Relaxed structures from a DFT study of the CsCl-type RuAl(110) / 7.9 Si atoms per nm² / CsCl-type RuAl(110) junction

They can include metastable forms and reference structures, such as a clean host or a free molecule. Learned potentials proposed many of the starting structures, and made any amorphous part.

The stack (Al52Ru52Si5), relaxed in r2SCAN under constraints:
109
Lattice="7.3069 0 0 2.4356 8.6113 0 0 0 35" pbc="T T F"
Ru 3.653 0 6.5
Al 6.089 0.861 6.5
Ru 1.218 1.722 6.5
Al 3.653 2.583 6.5
Ru 6.089 3.445 6.5
Al 1.218 4.306 6.5
Ru 3.653 5.167 6.5
Al 6.089 6.028 6.5
Ru 8.525 6.889 6.5
Al 3.653 7.75 6.5
Ru 0 0 8.609
Al 2.436 0.861 8.609
Ru 4.871 1.722 8.609
Al 7.307 2.583 8.609
Ru 2.436 3.445 8.609
Al 4.871 4.306 8.609
Ru 7.307 5.167 8.609
Al 2.436 6.028 8.609
Ru 4.871 6.889 8.609
Al 7.307 7.75 8.609
Ru 3.655 0.001 10.707
Al 6.091 0.858 10.703
Ru 1.209 1.722 10.714
Al 3.653 2.583 10.677
Ru 6.098 3.444 10.714
Al 8.523 4.308 10.703
Ru 3.652 5.166 10.707
Al 6.098 6.022 10.702
Ru 8.525 6.889 10.716
Al 3.644 7.756 10.702
Al 2.405 0.854 12.812
Ru 4.851 1.742 12.789
Al 7.307 2.584 12.844
Ru 2.456 3.425 12.789
Al 4.902 4.313 12.812
Ru 7.338 5.18 12.846
Al 2.436 6.029 12.832
Ru 4.871 6.889 12.786
Al 7.306 7.75 12.832
Ru 9.711 8.599 12.846
Al 6 0.933 14.787
Al 1.307 4.234 14.787
Al 6.06 6.084 14.799
Al 3.682 7.694 14.799
Al 3.653 2.583 14.866
Ru 3.681 5.174 15.017
Ru 6.062 8.604 15.017
Ru 1.155 1.604 15.117
Ru 6.152 3.562 15.117
Ru 8.525 6.889 15.344
Al 7.18 0.07 16.998
Si 2.584 0.963 16.999
Ru 4.935 1.736 16.999
Si 7.307 2.584 16.998
Ru 2.372 3.431 16.999
Si 4.724 4.204 16.998
Al 7.434 5.097 16.998
Si 2.701 5.862 16.998
Si 7.042 7.916 16.998
Ru 8.525 6.889 18.653
Ru 1.155 1.604 18.88
Ru 6.152 3.562 18.88
Ru 3.681 5.174 18.98
Ru 6.062 8.605 18.98
Al 3.654 2.584 19.131
Al 6 0.933 19.21
Al 1.307 4.234 19.21
Al 6.06 6.084 19.198
Al 3.683 7.694 19.198
Al 2.405 0.854 21.184
Ru 4.851 1.742 21.208
Al 7.307 2.584 21.153
Ru 2.456 3.425 21.208
Al 4.902 4.313 21.184
Ru 7.338 5.18 21.151
Al 2.437 6.029 21.165
Ru 4.871 6.889 21.211
Al 7.306 7.75 21.165
Ru 9.711 8.599 21.151
Ru 3.655 0.001 23.29
Al 6.091 0.858 23.293
Ru 1.209 1.723 23.282
Al 3.654 2.583 23.319
Ru 6.098 3.444 23.282
Al 8.523 4.309 23.293
Ru 3.652 5.166 23.29
Al 6.098 6.022 23.295
Ru 8.525 6.889 23.281
Al 3.644 7.756 23.295
Ru 0 0 25.387
Al 2.436 0.861 25.387
Ru 4.872 1.723 25.387
Al 7.307 2.584 25.387
Ru 2.436 3.445 25.387
Al 4.872 4.306 25.387
Ru 7.307 5.167 25.387
Al 2.436 6.028 25.387
Ru 4.872 6.889 25.387
Al 7.307 7.75 25.387
Ru 3.654 0 27.497
Al 6.089 0.861 27.497
Ru 1.218 1.723 27.497
Al 3.654 2.584 27.497
Ru 6.089 3.445 27.497
Al 1.218 4.306 27.497
Ru 3.654 5.167 27.497
Al 6.089 6.028 27.497
Ru 8.525 6.889 27.497
Al 3.654 7.75 27.497

The stack (Al52Ru52Si5), relaxed in r2SCAN under constraints:
109
Lattice="7.3069 0 0 2.4356 8.6113 0 0 0 35" pbc="T T F"
Ru 3.653 0 6.5
Al 6.089 0.861 6.5
Ru 1.218 1.722 6.5
Al 3.653 2.583 6.5
Ru 6.089 3.445 6.5
Al 1.218 4.306 6.5
Ru 3.653 5.167 6.5
Al 6.089 6.028 6.5
Ru 8.525 6.889 6.5
Al 3.653 7.75 6.5
Ru 0 0 8.609
Al 2.436 0.861 8.609
Ru 4.871 1.722 8.609
Al 7.307 2.583 8.609
Ru 2.436 3.445 8.609
Al 4.871 4.306 8.609
Ru 7.307 5.167 8.609
Al 2.436 6.028 8.609
Ru 4.871 6.889 8.609
Al 7.307 7.75 8.609
Al 6.074 0.872 10.69
Ru 1.219 1.722 10.706
Al 3.652 2.582 10.713
Ru 6.081 3.448 10.711
Al 1.221 4.301 10.691
Ru 3.658 5.166 10.718
Al 6.082 6.032 10.71
Ru 8.524 6.886 10.702
Al 3.672 7.738 10.691
Ru 6.088 8.608 10.716
Ru 2.442 8.604 12.745
Al 2.446 0.87 12.824
Ru 4.856 1.714 12.842
Al 7.291 2.589 12.801
Ru 2.428 3.468 12.828
Al 4.873 4.303 12.848
Ru 7.316 5.156 12.795
Al 2.452 6.024 12.818
Al 7.297 7.751 12.82
Ru 4.883 6.9 12.867
Al 6.161 0.788 14.743
Al 3.6 2.64 14.821
Al 6.144 5.971 14.8
Al 3.603 7.824 14.789
Al 8.519 4.317 14.874
Ru 1.219 1.769 15.009
Ru 8.524 6.875 14.981
Ru 6.031 3.338 15.119
Ru 3.689 5.244 15.202
Ru 3.662 0.053 15.309
Ru 7.293 0.026 16.99
Si 2.222 1.06 16.99
Al 5.107 1.651 16.99
Si 7.603 2.742 16.99
Si 4.97 4.316 16.99
Ru 7.253 5.171 16.99
Si 2.27 6.093 16.99
Al 4.856 6.942 16.99
Si 7.5 7.6 16.99
Ru 3.662 0.054 18.671
Ru 3.689 5.244 18.778
Ru 6.032 3.338 18.861
Ru 1.219 1.769 18.971
Ru 8.524 6.875 19
Al 8.519 4.317 19.106
Al 6.161 0.788 19.237
Al 3.6 2.64 19.159
Al 6.144 5.972 19.181
Al 3.603 7.824 19.191
Ru 4.856 1.714 21.138
Al 4.872 4.303 21.132
Ru 4.883 6.9 21.113
Al 2.446 0.87 21.156
Al 7.291 2.589 21.179
Ru 2.428 3.468 21.152
Ru 7.316 5.156 21.186
Al 2.452 6.024 21.163
Al 7.297 7.751 21.16
Ru 2.442 8.604 21.235
Al 6.074 0.872 23.29
Ru 1.219 1.722 23.274
Al 3.652 2.582 23.267
Ru 6.081 3.448 23.269
Al 1.221 4.301 23.289
Ru 3.658 5.166 23.262
Al 6.082 6.032 23.27
Ru 8.524 6.886 23.278
Al 3.672 7.738 23.289
Ru 6.088 8.608 23.264
Ru 0 0 25.371
Al 2.436 0.861 25.371
Ru 4.871 1.722 25.371
Al 7.307 2.583 25.371
Ru 2.436 3.445 25.371
Al 4.871 4.306 25.371
Ru 7.307 5.167 25.371
Al 2.436 6.028 25.371
Ru 4.871 6.889 25.371
Al 7.307 7.75 25.371
Ru 3.654 0 27.48
Al 6.089 0.861 27.48
Ru 1.218 1.722 27.48
Al 3.654 2.583 27.48
Ru 6.089 3.445 27.48
Al 1.218 4.306 27.48
Ru 3.654 5.167 27.48
Al 6.089 6.028 27.48
Ru 8.525 6.889 27.48
Al 3.654 7.75 27.48

The stack (Al52Ru52Si5), relaxed in r2SCAN under constraints:
109
Lattice="7.3069 0 0 2.4356 8.6113 0 0 0 35" pbc="T T F"
Ru 3.653 0 6.5
Al 6.089 0.861 6.5
Ru 1.218 1.722 6.5
Al 3.653 2.583 6.5
Ru 6.089 3.445 6.5
Al 1.218 4.306 6.5
Ru 3.653 5.167 6.5
Al 6.089 6.028 6.5
Ru 8.525 6.889 6.5
Al 3.653 7.75 6.5
Ru 0 0 8.609
Al 2.436 0.861 8.609
Ru 4.871 1.722 8.609
Al 7.307 2.583 8.609
Ru 2.436 3.445 8.609
Al 4.871 4.306 8.609
Ru 7.307 5.167 8.609
Al 2.436 6.028 8.609
Ru 4.871 6.889 8.609
Al 7.307 7.75 8.609
Ru 3.648 0.002 10.709
Al 6.086 0.862 10.693
Ru 1.219 1.727 10.721
Al 3.638 2.593 10.703
Ru 6.089 3.444 10.711
Al 1.233 4.295 10.703
Ru 3.652 5.161 10.721
Al 6.092 6.026 10.693
Ru 8.53 6.886 10.709
Al 3.653 7.75 10.699
Ru 7.297 0.01 12.805
Al 2.425 0.866 12.84
Ru 4.84 1.736 12.787
Al 7.313 2.58 12.832
Al 4.866 4.309 12.832
Ru 7.339 5.152 12.786
Al 2.447 6.022 12.84
Ru 4.882 6.878 12.805
Al 7.307 7.75 12.807
Ru 2.436 3.444 12.895
Al 6.014 0.895 14.743
Al 6.166 5.994 14.743
Al 3.654 7.75 14.734
Al 3.655 2.569 14.901
Al 8.525 4.321 14.901
Ru 6.09 3.445 14.997
Ru 8.572 6.956 15.083
Ru 6.043 8.545 15.084
Ru 1.177 1.67 15.232
Ru 3.696 5.219 15.231
Al 7.279 0.069 16.991
Si 2.692 1.086 16.991
Ru 5.028 1.608 16.991
Si 7.292 2.858 16.991
Si 4.888 4.032 16.991
Ru 7.152 5.282 16.991
Si 2.181 5.803 16.99
Al 4.901 6.821 16.99
Si 7.308 7.751 16.991
Ru 1.178 1.671 18.75
Ru 3.696 5.22 18.75
Ru 8.573 6.957 18.897
Ru 6.044 8.545 18.898
Ru 6.09 3.445 18.984
Al 3.656 2.569 19.08
Al 8.525 4.321 19.08
Al 6.015 0.896 19.238
Al 6.166 5.995 19.238
Al 3.655 7.751 19.247
Al 2.426 0.867 21.141
Al 7.314 2.581 21.149
Ru 2.437 3.445 21.086
Al 4.867 4.31 21.149
Al 2.448 6.024 21.141
Ru 7.298 0.012 21.176
Ru 4.841 1.737 21.195
Ru 7.34 5.154 21.195
Ru 4.883 6.879 21.176
Al 7.309 7.751 21.174
Ru 3.65 0.004 23.272
Al 6.088 0.864 23.289
Ru 1.221 1.729 23.26
Al 3.64 2.595 23.278
Ru 6.091 3.446 23.27
Al 1.235 4.297 23.278
Ru 3.654 5.163 23.26
Al 6.094 6.028 23.289
Ru 8.531 6.888 23.272
Al 3.655 7.752 23.283
Ru 0.002 0.003 25.372
Al 2.438 0.864 25.372
Ru 4.874 1.725 25.372
Al 7.309 2.586 25.372
Ru 2.438 3.447 25.372
Al 4.874 4.308 25.372
Ru 7.309 5.169 25.372
Al 2.438 6.03 25.372
Ru 4.874 6.892 25.372
Al 7.309 7.753 25.372
Ru 3.656 0.003 27.481
Al 6.091 0.864 27.481
Ru 1.22 1.725 27.481
Al 3.656 2.586 27.481
Ru 6.091 3.447 27.481
Al 1.22 4.308 27.481
Ru 3.656 5.169 27.481
Al 6.091 6.03 27.481
Ru 8.527 6.892 27.481
Al 3.656 7.753 27.481

The stack (Al52Ru52Si5), relaxed in r2SCAN under constraints:
109
Lattice="7.3069 0 0 2.4356 8.6113 0 0 0 35" pbc="T T F"
Ru 3.653 0 6.5
Al 6.089 0.861 6.5
Ru 1.218 1.722 6.5
Al 3.653 2.583 6.5
Ru 6.089 3.445 6.5
Al 1.218 4.306 6.5
Ru 3.653 5.167 6.5
Al 6.089 6.028 6.5
Ru 8.525 6.889 6.5
Al 3.653 7.75 6.5
Ru 0 0 8.609
Al 2.436 0.861 8.609
Ru 4.871 1.722 8.609
Al 7.307 2.583 8.609
Ru 2.436 3.445 8.609
Al 4.871 4.306 8.609
Ru 7.307 5.167 8.609
Al 2.436 6.028 8.609
Ru 4.871 6.889 8.609
Al 7.307 7.75 8.609
Ru 3.63 0.017 10.676
Al 6.085 0.86 10.724
Ru 1.204 1.723 10.711
Al 3.654 2.583 10.719
Ru 6.103 3.443 10.712
Al 1.222 4.307 10.723
Ru 3.677 5.151 10.676
Al 6.103 6.027 10.716
Ru 8.525 6.89 10.708
Al 3.639 7.752 10.717
Al 2.506 5.972 12.705
Al 7.241 7.802 12.705
Al 2.405 0.865 12.811
Ru 4.878 1.739 12.839
Al 7.307 2.583 12.849
Ru 2.427 3.423 12.842
Al 4.897 4.305 12.806
Ru 4.871 6.893 12.808
Ru 7.358 5.223 12.909
Ru 9.692 8.556 12.915
Al 6.079 0.987 14.915
Al 3.656 2.587 14.887
Al 1.229 4.182 14.913
Ru 3.61 5.178 14.947
Al 5.992 6.019 14.876
Al 8.53 6.883 14.905
Al 3.748 7.756 14.887
Ru 6.132 8.597 14.951
Ru 1.193 1.644 15.126
Ru 6.118 3.522 15.094
Si 2.501 0.854 17.02
Ru 4.86 1.732 17.008
Si 7.29 2.62 17.006
Ru 2.461 3.485 17.035
Si 4.813 4.318 17.008
Ru 7.538 5.503 17.042
Si 2.663 5.842 17.021
Ru 4.852 6.854 17.006
Si 7.092 7.926 17
Ru 9.51 8.238 17.05
Ru 1.181 1.672 18.898
Ru 6.095 3.526 18.916
Al 6.045 1.014 19.106
Al 3.641 2.609 19.116
Al 1.225 4.214 19.102
Al 5.79 5.967 19.119
Al 8.3 6.977 19.139
Al 3.696 7.763 19.116
Ru 6.097 8.581 19.053
Ru 7.32 5.274 21.048
Ru 9.65 8.557 21.075
Al 2.363 0.884 21.175
Ru 4.832 1.783 21.161
Al 7.271 2.61 21.154
Ru 2.397 3.455 21.163
Al 4.868 4.324 21.19
Ru 4.816 6.903 21.203
Al 2.435 6.012 21.299
Al 7.179 7.856 21.331
Ru 3.577 0.051 23.334
Al 6.045 0.892 23.275
Ru 1.164 1.755 23.283
Al 3.622 2.618 23.293
Ru 6.065 3.477 23.291
Al 8.478 4.351 23.276
Ru 3.629 5.18 23.305
Al 6.063 6.048 23.293
Ru 8.472 6.925 23.307
Al 3.58 7.783 23.294
Ru 7.261 0.033 25.394
Al 2.389 0.894 25.394
Ru 4.825 1.755 25.394
Al 7.261 2.616 25.394
Ru 2.389 3.477 25.394
Al 4.825 4.338 25.394
Ru 7.261 5.2 25.394
Al 2.389 6.061 25.394
Ru 4.825 6.922 25.394
Al 7.261 7.783 25.394
Ru 3.607 0.033 27.503
Al 6.043 0.894 27.503
Ru 1.171 1.755 27.503
Al 3.607 2.616 27.503
Ru 6.043 3.477 27.503
Al 8.478 4.338 27.503
Ru 3.607 5.2 27.503
Al 6.043 6.061 27.503
Ru 8.478 6.922 27.503
Al 3.607 7.783 27.503

The stack (Al52Ru52Si5), relaxed in r2SCAN under constraints:
109
Lattice="7.3069 0 0 2.4356 8.6113 0 0 0 35" pbc="T T F"
Ru 3.653 0 6.5
Al 6.089 0.861 6.5
Ru 1.218 1.722 6.5
Al 3.653 2.583 6.5
Ru 6.089 3.445 6.5
Al 1.218 4.306 6.5
Ru 3.653 5.167 6.5
Al 6.089 6.028 6.5
Ru 8.525 6.889 6.5
Al 3.653 7.75 6.5
Ru 0 0 8.609
Al 2.436 0.861 8.609
Ru 4.871 1.722 8.609
Al 7.307 2.583 8.609
Ru 2.436 3.445 8.609
Al 4.871 4.306 8.609
Ru 7.307 5.167 8.609
Al 2.436 6.028 8.609
Ru 4.871 6.889 8.609
Al 7.307 7.75 8.609
Ru 3.657 0.001 10.708
Al 6.09 0.859 10.705
Ru 1.208 1.722 10.713
Al 3.655 2.581 10.676
Ru 6.098 3.443 10.715
Al 8.519 4.312 10.705
Ru 3.653 5.166 10.705
Al 6.1 6.022 10.703
Ru 8.525 6.892 10.716
Al 3.646 7.756 10.704
Al 2.404 0.851 12.813
Ru 4.852 1.745 12.793
Al 7.306 2.588 12.848
Ru 2.454 3.419 12.776
Al 4.908 4.313 12.808
Al 2.437 6.029 12.824
Ru 4.878 6.893 12.784
Al 7.306 7.749 12.841
Ru 9.707 8.599 12.847
Ru 7.337 5.183 12.857
Al 5.995 0.934 14.791
Al 1.332 4.241 14.782
Al 6.052 6.083 14.83
Al 3.662 7.677 14.795
Al 3.655 2.58 14.863
Ru 3.712 5.141 14.95
Ru 6.048 8.607 15.022
Ru 1.15 1.609 15.108
Ru 6.18 3.573 15.139
Ru 8.479 6.867 15.329
Al 7.182 0.075 16.995
Si 2.576 0.994 16.995
Ru 4.929 1.753 16.995
Si 7.317 2.574 16.995
Ru 2.365 3.437 16.995
Si 4.701 4.225 16.995
Si 7.575 5.047 16.995
Al 2.824 5.978 16.995
Si 7.055 7.94 16.995
Ru 8.479 6.868 18.662
Ru 1.15 1.61 18.882
Ru 6.181 3.574 18.851
Ru 3.713 5.141 19.041
Ru 6.048 8.607 18.968
Al 3.655 2.58 19.128
Al 5.995 0.934 19.2
Al 1.333 4.242 19.209
Al 6.053 6.084 19.16
Al 3.663 7.677 19.196
Al 7.306 2.589 21.142
Ru 7.337 5.184 21.134
Al 7.306 7.749 21.149
Ru 9.707 8.6 21.143
Al 2.404 0.852 21.178
Ru 4.853 1.745 21.198
Ru 2.454 3.42 21.215
Al 4.908 4.313 21.183
Al 2.437 6.029 21.167
Ru 4.878 6.894 21.207
Ru 3.657 0.002 23.282
Al 6.09 0.86 23.286
Ru 1.209 1.722 23.277
Al 3.655 2.582 23.315
Ru 6.099 3.444 23.275
Al 8.519 4.312 23.286
Ru 3.653 5.166 23.286
Al 6.101 6.022 23.287
Ru 8.525 6.892 23.274
Al 3.646 7.756 23.287
Ru 0.001 0.001 25.381
Al 2.436 0.862 25.381
Ru 4.872 1.723 25.381
Al 7.307 2.584 25.381
Ru 2.436 3.445 25.381
Al 4.872 4.306 25.381
Ru 7.307 5.168 25.381
Al 2.436 6.029 25.381
Ru 4.872 6.89 25.381
Al 7.307 7.751 25.381
Ru 3.654 0.001 27.49
Al 6.09 0.862 27.49
Ru 1.218 1.723 27.49
Al 3.654 2.584 27.49
Ru 6.09 3.445 27.49
Al 1.218 4.306 27.49
Ru 3.654 5.168 27.49
Al 6.09 6.029 27.49
Ru 8.525 6.89 27.49
Al 3.654 7.751 27.49

The stack (Al52Ru52Si5), relaxed in r2SCAN under constraints:
109
Lattice="7.3069 0 0 2.4356 8.6113 0 0 0 35" pbc="T T F"
Ru 3.653 0 6.5
Al 6.089 0.861 6.5
Ru 1.218 1.722 6.5
Al 3.653 2.583 6.5
Ru 6.089 3.445 6.5
Al 1.218 4.306 6.5
Ru 3.653 5.167 6.5
Al 6.089 6.028 6.5
Ru 8.525 6.889 6.5
Al 3.653 7.75 6.5
Ru 0 0 8.609
Al 2.436 0.861 8.609
Ru 4.871 1.722 8.609
Al 7.307 2.583 8.609
Ru 2.436 3.445 8.609
Al 4.871 4.306 8.609
Ru 7.307 5.167 8.609
Al 2.436 6.028 8.609
Ru 4.871 6.889 8.609
Al 7.307 7.75 8.609
Ru 3.638 0 10.709
Al 6.095 0.859 10.725
Ru 1.233 1.72 10.717
Al 3.658 2.583 10.719
Ru 6.113 3.428 10.674
Al 1.231 4.304 10.709
Ru 3.653 5.165 10.708
Al 6.074 6.03 10.716
Ru 8.5 6.907 10.677
Al 3.645 7.75 10.731
Al 4.94 4.252 12.696
Al 2.375 6.083 12.695
Ru 4.863 1.707 12.833
Al 7.328 2.575 12.807
Ru 7.315 5.164 12.804
Al 7.274 7.759 12.798
Ru 0.006 0.017 12.879
Al 2.434 0.851 12.851
Ru 2.477 3.496 12.908
Ru 4.821 6.833 12.916
Al 6.082 0.861 14.9
Al 3.66 2.458 14.883
Ru 6.056 3.45 14.946
Al 8.433 4.304 14.875
Al 3.653 5.166 14.873
Al 6.186 6.022 14.865
Ru 8.566 6.904 14.967
Al 3.63 7.879 14.96
Ru 6.057 8.531 15.105
Ru 1.227 1.778 15.166
Si 2.559 0.96 16.987
Ru 4.896 1.731 16.987
Si 7.258 2.726 16.986
Ru 2.672 3.8 16.986
Si 5.087 4.164 16.987
Ru 7.328 5.198 16.987
Si 2.251 6.263 16.986
Ru 4.626 6.525 16.987
Si 7.429 7.798 16.987
Ru 1.227 1.778 18.807
Ru 6.057 8.531 18.869
Ru 6.056 3.45 19.027
Ru 8.566 6.904 19.005
Al 3.63 7.879 19.013
Al 6.082 0.861 19.072
Al 3.66 2.458 19.09
Al 8.433 4.304 19.098
Al 3.653 5.166 19.101
Al 6.187 6.022 19.108
Ru 0.007 0.017 21.094
Al 2.434 0.851 21.122
Ru 4.863 1.707 21.139
Ru 2.477 3.496 21.065
Ru 4.821 6.833 21.057
Al 7.328 2.575 21.166
Ru 7.315 5.164 21.169
Al 7.274 7.759 21.175
Al 4.941 4.252 21.277
Al 2.375 6.083 21.278
Al 6.095 0.859 23.248
Al 3.645 7.75 23.242
Ru 3.638 0 23.264
Ru 1.233 1.72 23.255
Al 3.658 2.583 23.254
Ru 6.113 3.428 23.298
Al 1.231 4.304 23.264
Ru 3.653 5.165 23.265
Al 6.074 6.03 23.257
Ru 8.5 6.907 23.296
Ru 0 0 25.363
Al 2.436 0.861 25.363
Ru 4.871 1.722 25.363
Al 7.307 2.583 25.363
Ru 2.436 3.445 25.363
Al 4.871 4.306 25.363
Ru 7.307 5.167 25.363
Al 2.436 6.028 25.363
Ru 4.871 6.889 25.363
Al 7.307 7.75 25.363
Ru 3.654 0 27.473
Al 6.089 0.861 27.473
Ru 1.218 1.722 27.473
Al 3.654 2.583 27.473
Ru 6.089 3.445 27.473
Al 1.218 4.306 27.473
Ru 3.654 5.167 27.473
Al 6.089 6.028 27.473
Ru 8.525 6.889 27.473
Al 3.654 7.75 27.473

The stack (Al52Ru52Si5), relaxed in r2SCAN under constraints:
109
Lattice="7.3069 0 0 2.4356 8.6113 0 0 0 35" pbc="T T F"
Ru 3.653 0 6.5
Al 6.089 0.861 6.5
Ru 1.218 1.722 6.5
Al 3.653 2.583 6.5
Ru 6.089 3.445 6.5
Al 1.218 4.306 6.5
Ru 3.653 5.167 6.5
Al 6.089 6.028 6.5
Ru 8.525 6.889 6.5
Al 3.653 7.75 6.5
Ru 0 0 8.609
Al 2.436 0.861 8.609
Ru 4.871 1.722 8.609
Al 7.307 2.583 8.609
Ru 2.436 3.445 8.609
Al 4.871 4.306 8.609
Ru 7.307 5.167 8.609
Al 2.436 6.028 8.609
Ru 4.871 6.889 8.609
Al 7.307 7.75 8.609
Ru 3.657 0.003 10.703
Al 6.087 0.863 10.699
Ru 1.214 1.728 10.703
Al 3.658 2.585 10.706
Ru 6.095 3.447 10.714
Al 8.515 4.316 10.702
Ru 3.658 5.163 10.707
Al 6.093 6.026 10.718
Ru 8.521 6.888 10.709
Al 3.66 7.745 10.694
Ru 0.019 0.002 12.785
Al 2.439 0.866 12.806
Ru 4.886 1.727 12.823
Ru 2.406 3.451 12.788
Al 4.879 4.298 12.831
Al 2.439 6.022 12.802
Ru 4.875 6.894 12.811
Al 7.3 7.748 12.814
Al 7.292 2.587 12.853
Ru 7.297 5.144 12.864
Al 6.127 0.792 14.8
Al 3.602 2.609 14.751
Al 1.232 4.297 14.926
Ru 3.7 5.158 14.948
Al 6.084 6.019 14.884
Al 3.622 7.748 14.87
Ru 3.662 0.087 15.02
Ru 1.194 1.712 15.035
Ru 8.488 6.869 14.969
Ru 6.025 3.329 15.343
Si 7.219 7.527 16.791
Al 2.456 5.994 16.909
Si 2.304 0.833 16.969
Si 4.927 1.701 16.977
Si 7.63 2.635 17.027
Ru 2.683 3.315 16.992
Si 4.816 4.638 17.002
Ru 4.885 7.029 16.988
Ru 7.038 0.009 17.144
Ru 6.156 3.531 18.723
Ru 3.99 0.088 18.809
Ru 1.351 1.732 18.997
Ru 3.639 5.279 19.02
Al 1.332 4.242 19.061
Al 6.064 6.088 19.058
Al 3.894 7.861 19.138
Al 3.733 2.694 19.213
Al 8.683 7.007 19.213
Al 6.279 1.086 19.266
Ru 7.467 5.327 21
Ru 0.116 0.029 21.169
Al 2.566 0.946 21.206
Ru 4.996 1.843 21.168
Al 7.429 2.693 21.192
Ru 2.53 3.524 21.2
Al 5 4.411 21.16
Ru 5.012 6.984 21.163
Al 2.636 6.06 21.333
Al 7.365 7.914 21.304
Ru 3.759 0.109 23.328
Al 6.21 0.962 23.304
Ru 1.335 1.817 23.312
Al 3.779 2.681 23.306
Ru 6.222 3.554 23.28
Al 1.333 4.411 23.293
Ru 3.81 5.245 23.333
Al 6.232 6.124 23.28
Ru 8.645 6.98 23.3
Al 3.78 7.835 23.313
Ru 0.125 0.096 25.404
Al 2.561 0.957 25.404
Ru 4.996 1.818 25.404
Al 7.432 2.679 25.404
Ru 2.561 3.54 25.404
Al 4.996 4.401 25.404
Ru 7.432 5.262 25.404
Al 2.561 6.124 25.404
Ru 4.996 6.985 25.404
Al 7.432 7.846 25.404
Ru 3.779 0.096 27.513
Al 6.214 0.957 27.513
Ru 1.343 1.818 27.513
Al 3.779 2.679 27.513
Ru 6.214 3.54 27.513
Al 1.343 4.401 27.513
Ru 3.779 5.262 27.513
Al 6.214 6.124 27.513
Ru 8.65 6.985 27.513
Al 3.779 7.846 27.513

The stack (Al51Ru51Si5), relaxed in r2SCAN under constraints:
107
Lattice="7.3069 0 0 2.4356 8.6113 0 0 0 35" pbc="T T F"
Ru 3.653 0 6.5
Al 6.089 0.861 6.5
Ru 1.218 1.722 6.5
Al 3.653 2.583 6.5
Ru 6.089 3.445 6.5
Al 1.218 4.306 6.5
Ru 3.653 5.167 6.5
Al 6.089 6.028 6.5
Ru 8.525 6.889 6.5
Al 3.653 7.75 6.5
Ru 0 0 8.609
Al 2.436 0.861 8.609
Ru 4.871 1.722 8.609
Al 7.307 2.583 8.609
Ru 2.436 3.445 8.609
Al 4.871 4.306 8.609
Ru 7.307 5.167 8.609
Al 2.436 6.028 8.609
Ru 4.871 6.889 8.609
Al 7.307 7.75 8.609
Ru 3.649 0.002 10.711
Al 6.08 0.868 10.698
Ru 1.223 1.72 10.708
Al 3.649 2.586 10.715
Ru 6.083 3.446 10.703
Al 1.235 4.293 10.689
Ru 3.657 5.165 10.716
Al 6.08 6.036 10.699
Ru 8.524 6.888 10.705
Al 3.658 7.746 10.705
Ru 7.288 0.003 12.791
Al 2.435 0.861 12.836
Ru 4.849 1.713 12.834
Al 7.299 2.577 12.785
Al 4.865 4.308 12.829
Ru 7.336 5.154 12.758
Al 2.464 6.022 12.82
Ru 4.874 6.897 12.844
Al 7.287 7.763 12.813
Ru 2.443 3.456 12.856
Al 6.17 5.966 14.727
Al 6.068 0.855 14.85
Al 3.597 7.807 14.797
Al 3.65 2.581 14.877
Al 1.232 4.324 14.875
Ru 1.187 1.748 15.034
Ru 6.086 3.394 14.994
Ru 8.535 6.919 14.977
Ru 3.705 5.235 15.234
Ru 6.036 8.581 15.262
Si 2.271 1.063 16.939
Si 7.388 2.739 16.939
Si 4.982 4.027 16.939
Ru 7.206 5.215 16.939
Si 2.193 5.97 16.939
Al 5.002 6.785 16.939
Si 7.564 7.707 16.939
Ru 3.705 5.235 18.643
Ru 6.036 8.582 18.615
Ru 1.187 1.749 18.843
Ru 6.086 3.394 18.884
Ru 8.535 6.919 18.9
Al 6.068 0.855 19.027
Al 3.65 2.581 19.001
Al 1.232 4.324 19.002
Al 3.598 7.808 19.08
Al 6.17 5.966 19.15
Al 2.435 0.861 21.041
Ru 4.849 1.714 21.043
Ru 2.443 3.456 21.021
Al 4.865 4.308 21.048
Ru 4.874 6.897 21.033
Ru 7.288 0.004 21.086
Al 7.299 2.578 21.092
Ru 7.336 5.154 21.119
Al 2.464 6.022 21.057
Al 7.287 7.763 21.064
Ru 3.649 0.002 23.166
Al 6.08 0.868 23.179
Ru 1.223 1.72 23.169
Al 3.649 2.586 23.162
Ru 6.083 3.446 23.174
Al 1.235 4.293 23.188
Ru 3.658 5.165 23.161
Al 6.08 6.036 23.178
Ru 8.525 6.888 23.172
Al 3.659 7.746 23.172
Ru 0 0 25.268
Al 2.436 0.861 25.268
Ru 4.872 1.723 25.268
Al 7.307 2.584 25.268
Ru 2.436 3.445 25.268
Al 4.872 4.306 25.268
Ru 7.307 5.167 25.268
Al 2.436 6.028 25.268
Ru 4.872 6.889 25.268
Al 7.307 7.75 25.268
Ru 3.654 0 27.377
Al 6.089 0.861 27.377
Ru 1.218 1.723 27.377
Al 3.654 2.584 27.377
Ru 6.089 3.445 27.377
Al 1.218 4.306 27.377
Ru 3.654 5.167 27.377
Al 6.089 6.028 27.377
Ru 8.525 6.889 27.377
Al 3.654 7.75 27.377
